Relaxed point defects in Lu6Ni16Ge7 (Fm-3m)

Each is one defect in a periodic cell, named by the atoms that it adds and removes. Nearby atoms may have rearranged, and its site needn't be the most stable one. Unless it was free, the lattice is the bulk crystal's, which may come from another functional.

One interstitial H atom (Ge7HLu6Ni16), relaxed in r2SCAN with the lattice free:
30
Lattice="5.8584 0 -5.8584 -5.8584 -5.8584 0 0 5.8584 -5.8584" pbc="T T T"
Ni 2.014 2.011 -9.714
Ni 3.85 3.848 -9.714
Lu 0.003 0 -9.263
Ni 3.85 2.011 -7.877
Ni 2.014 3.848 -7.877
Ni -1.411 -1.413 -7.28
Ni 1.416 -1.413 -7.28
Ni -1.411 1.414 -7.28
Ni 1.416 1.414 -7.28
Lu 0.003 -3.397 -5.866
Lu -3.394 0 -5.866
Ge 0.003 0 -5.866
Lu 3.4 0 -5.866
Ge 2.932 2.93 -5.866
Lu 0.003 3.397 -5.866
Ni -1.411 -1.413 -4.453
Ni 1.416 -1.413 -4.453
Ni -1.411 1.414 -4.453
Ni 1.416 1.414 -4.453
Ni -2.008 -3.847 -3.855
Ni -3.845 -2.011 -3.855
Ge 0.003 -2.929 -2.937
Ge -2.927 0 -2.937
Ge 2.932 0 -2.937
Ge 0.003 2.93 -2.937
Lu 0.003 0 -2.469
Ni -3.845 -3.847 -2.019
Ni -2.008 -2.011 -2.019
Ge -2.927 -2.929 -0.008
H 0.003 0 -0.008
